Relaxed structures from a DFT study of HF adsorbed on Si-terminated Mo5Si3(110)

They can include metastable forms and reference structures, such as a clean host or a free molecule. Learned potentials proposed many of the starting structures, and made any amorphous part.

A slab (FHMo30Si24), relaxed in rev-vdW-DF2 with the first 21 atoms held:
56
Lattice="10.0396 0 0 -0.743 10.012 0 0 0 22.5" pbc="T T F"
Si 9.141 0.834 6
Si 7.344 2.503 6
Si 5.547 4.172 6
Si 3.75 5.84 6
Si 1.953 7.509 6
Si 0.156 9.178 6
Mo 6.842 0.161 7.01
Mo 1.4 1.508 7.01
Mo 3.248 3.498 7.01
Mo 7.846 4.845 7.01
Mo -0.346 6.835 7.01
Mo 4.251 8.183 7.01
Si 4.121 0.834 7.129
Si 0.527 4.172 7.129
Si 6.973 7.509 7.129
Mo 8.93 2.409 8.058
Mo 5.758 2.597 8.058
Mo 5.335 5.746 8.058
Mo 2.164 5.935 8.058
Mo 1.741 9.083 8.058
Mo 8.61 9.272 8.058
Mo 5.002 0.017 9.433
Si 0.775 0.836 9.379
Si 7.467 0.833 9.378
Mo 3.24 1.652 9.433
Mo 1.408 3.354 9.432
Si 3.872 4.171 9.379
Si 7.221 4.173 9.378
Mo -0.354 4.99 9.429
Mo 7.853 6.692 9.432
Si 0.278 7.508 9.378
Si 3.628 7.51 9.378
Mo 6.092 8.327 9.433
Mo 8.947 2.427 10.724
Mo 5.741 2.579 10.723
Mo 5.35 5.762 10.724
Mo 2.147 5.917 10.724
Mo 1.758 9.103 10.723
Mo 8.594 9.256 10.724
Mo 6.84 0.156 11.738
Mo 1.411 1.518 11.74
Mo 3.24 3.487 11.741
Mo 7.849 4.849 11.737
Mo -0.35 6.832 11.736
Mo 4.256 8.185 11.737
Si 0.521 4.177 11.844
Si 6.973 7.508 11.85
Si 4.125 0.831 11.851
Si 9.144 0.837 12.751
Si 7.345 2.503 12.751
Si 5.546 4.168 12.752
Si 3.747 5.837 12.751
Si 1.953 7.508 12.751
Si 0.159 9.179 12.752
H 1.728 3.063 14.162
F 1.582 3.177 15.095

A slab (FHMo30Si24), relaxed in rev-vdW-DF2 with the first 21 atoms held:
56
Lattice="10.0396 0 0 -0.743 10.012 0 0 0 22.5" pbc="T T F"
Si 9.141 0.834 6
Si 7.344 2.503 6
Si 5.547 4.172 6
Si 3.75 5.84 6
Si 1.953 7.509 6
Si 0.156 9.178 6
Mo 6.842 0.161 7.01
Mo 1.4 1.508 7.01
Mo 3.248 3.498 7.01
Mo 7.846 4.845 7.01
Mo -0.346 6.835 7.01
Mo 4.251 8.183 7.01
Si 4.121 0.834 7.129
Si 0.527 4.172 7.129
Si 6.973 7.509 7.129
Mo 8.93 2.409 8.058
Mo 5.758 2.597 8.058
Mo 5.335 5.746 8.058
Mo 2.164 5.935 8.058
Mo 1.741 9.083 8.058
Mo 8.61 9.272 8.058
Mo 5.002 0.016 9.429
Si 0.776 0.835 9.379
Si 7.467 0.833 9.378
Mo 3.241 1.652 9.432
Mo 1.408 3.354 9.433
Si 3.873 4.17 9.379
Si 7.221 4.174 9.378
Mo -0.353 4.989 9.433
Mo 7.853 6.691 9.433
Si 0.278 7.508 9.378
Si 3.628 7.51 9.378
Mo 6.092 8.326 9.432
Mo 8.947 2.427 10.723
Mo 5.741 2.579 10.724
Mo 5.351 5.762 10.724
Mo 2.147 5.915 10.723
Mo 1.758 9.102 10.724
Mo 8.595 9.256 10.724
Mo 6.839 0.158 11.736
Mo 1.408 1.518 11.74
Mo 3.239 3.49 11.74
Mo 7.848 4.849 11.737
Mo -0.35 6.833 11.737
Mo 4.255 8.186 11.736
Si 4.127 0.829 11.844
Si 6.972 7.51 11.85
Si 0.523 4.175 11.852
Si 9.142 0.838 12.752
Si 7.343 2.503 12.751
Si 5.544 4.169 12.751
Si 3.747 5.839 12.752
Si 1.953 7.51 12.751
Si 0.159 9.181 12.752
H 2.92 1.953 14.166
F 3.044 1.842 15.101

A slab (FHMo30Si24), relaxed in rev-vdW-DF2 with the first 21 atoms held:
56
Lattice="10.0396 0 0 -0.743 10.012 0 0 0 22.5" pbc="T T F"
Si 9.141 0.834 6
Si 7.344 2.503 6
Si 5.547 4.172 6
Si 3.75 5.84 6
Si 1.953 7.509 6
Si 0.156 9.178 6
Mo 6.842 0.161 7.01
Mo 1.4 1.508 7.01
Mo 3.248 3.498 7.01
Mo 7.846 4.845 7.01
Mo -0.346 6.835 7.01
Mo 4.251 8.183 7.01
Si 4.121 0.834 7.129
Si 0.527 4.172 7.129
Si 6.973 7.509 7.129
Mo 8.93 2.409 8.058
Mo 5.758 2.597 8.058
Mo 5.335 5.746 8.058
Mo 2.164 5.935 8.058
Mo 1.741 9.083 8.058
Mo 8.61 9.272 8.058
Mo 5.003 0.016 9.429
Si 0.776 0.835 9.379
Si 7.467 0.833 9.378
Mo 3.241 1.652 9.432
Mo 1.408 3.354 9.433
Si 3.873 4.17 9.379
Si 7.221 4.173 9.378
Mo -0.353 4.989 9.433
Mo 7.853 6.691 9.433
Si 0.278 7.508 9.378
Si 3.628 7.51 9.378
Mo 6.092 8.326 9.432
Mo 8.948 2.427 10.723
Mo 5.742 2.579 10.724
Mo 5.351 5.762 10.724
Mo 2.147 5.915 10.723
Mo 1.758 9.101 10.724
Mo 8.594 9.256 10.724
Mo 6.839 0.157 11.736
Mo 1.409 1.518 11.741
Mo 3.239 3.489 11.741
Mo 7.848 4.85 11.737
Mo -0.35 6.833 11.737
Mo 4.255 8.186 11.736
Si 4.127 0.829 11.843
Si 6.972 7.509 11.85
Si 0.523 4.175 11.852
Si 9.142 0.837 12.752
Si 7.343 2.503 12.751
Si 5.544 4.169 12.751
Si 3.747 5.839 12.752
Si 1.952 7.51 12.751
Si 0.158 9.18 12.751
H 2.945 1.917 14.173
F 3.09 1.774 15.101

A slab (FHMo30Si24), relaxed in rev-vdW-DF2 with the first 21 atoms held:
56
Lattice="10.0396 0 0 -0.743 10.012 0 0 0 22.5" pbc="T T F"
Si 9.141 0.834 6
Si 7.344 2.503 6
Si 5.547 4.172 6
Si 3.75 5.84 6
Si 1.953 7.509 6
Si 0.156 9.178 6
Mo 6.842 0.161 7.01
Mo 1.4 1.508 7.01
Mo 3.248 3.498 7.01
Mo 7.846 4.845 7.01
Mo -0.346 6.835 7.01
Mo 4.251 8.183 7.01
Si 4.121 0.834 7.129
Si 0.527 4.172 7.129
Si 6.973 7.509 7.129
Mo 8.93 2.409 8.058
Mo 5.758 2.597 8.058
Mo 5.335 5.746 8.058
Mo 2.164 5.935 8.058
Mo 1.741 9.083 8.058
Mo 8.61 9.272 8.058
Mo 5.002 0.017 9.432
Si 0.776 0.836 9.378
Si 7.466 0.834 9.379
Mo 3.24 1.653 9.429
Mo 1.407 3.354 9.432
Si 3.872 4.171 9.378
Si 7.222 4.173 9.378
Mo -0.354 4.989 9.433
Mo 7.853 6.691 9.433
Si 0.278 7.507 9.378
Si 3.626 7.511 9.379
Mo 6.092 8.327 9.433
Mo 8.945 2.425 10.724
Mo 5.742 2.579 10.724
Mo 5.352 5.765 10.723
Mo 2.149 5.918 10.724
Mo 1.758 9.101 10.724
Mo 8.591 9.254 10.723
Mo 6.834 0.15 11.741
Mo 1.403 1.512 11.736
Mo 3.245 3.494 11.736
Mo 7.85 4.848 11.737
Mo -0.349 6.831 11.737
Mo 4.261 8.192 11.741
Si 4.115 0.84 11.844
Si 0.528 4.171 11.85
Si 6.976 7.505 11.851
Si 9.14 0.831 12.752
Si 7.341 2.5 12.751
Si 5.547 4.171 12.751
Si 3.753 5.842 12.752
Si 1.955 7.512 12.751
Si 0.156 9.177 12.751
H 4.572 9.737 14.171
F 4.435 9.863 15.102

A slab (FHMo30Si24), relaxed in rev-vdW-DF2 with the first 21 atoms held:
56
Lattice="10.0396 0 0 -0.743 10.012 0 0 0 22.5" pbc="T T F"
Si 9.141 0.834 6
Si 7.344 2.503 6
Si 5.547 4.172 6
Si 3.75 5.84 6
Si 1.953 7.509 6
Si 0.156 9.178 6
Mo 6.842 0.161 7.01
Mo 1.4 1.508 7.01
Mo 3.248 3.498 7.01
Mo 7.846 4.845 7.01
Mo -0.346 6.835 7.01
Mo 4.251 8.183 7.01
Si 4.121 0.834 7.129
Si 0.527 4.172 7.129
Si 6.973 7.509 7.129
Mo 8.93 2.409 8.058
Mo 5.758 2.597 8.058
Mo 5.335 5.746 8.058
Mo 2.164 5.935 8.058
Mo 1.741 9.083 8.058
Mo 8.61 9.272 8.058
Mo 5.001 0.017 9.432
Si 0.776 0.836 9.378
Si 7.466 0.833 9.378
Mo 3.24 1.652 9.433
Mo 1.407 3.354 9.433
Si 3.872 4.17 9.378
Si 7.221 4.173 9.379
Mo -0.354 4.99 9.433
Mo 7.853 6.691 9.432
Si 0.278 7.508 9.379
Si 3.627 7.511 9.378
Mo 6.091 8.327 9.428
Mo 8.946 2.428 10.723
Mo 5.743 2.581 10.724
Mo 5.352 5.764 10.724
Mo 2.146 5.916 10.723
Mo 1.756 9.1 10.725
Mo 8.593 9.254 10.724
Mo 6.839 0.157 11.736
Mo 1.404 1.511 11.737
Mo 3.245 3.494 11.737
Mo 7.855 4.855 11.741
Mo -0.355 6.825 11.741
Mo 4.255 8.186 11.736
Si 4.122 0.834 11.85
Si 6.966 7.515 11.842
Si 0.531 4.168 11.852
Si 9.141 0.834 12.751
Si 7.347 2.505 12.752
Si 5.549 4.175 12.751
Si 3.75 5.84 12.751
Si 1.951 7.506 12.752
Si 0.153 9.175 12.751
H 8.114 6.437 14.162
F 7.945 6.576 15.086
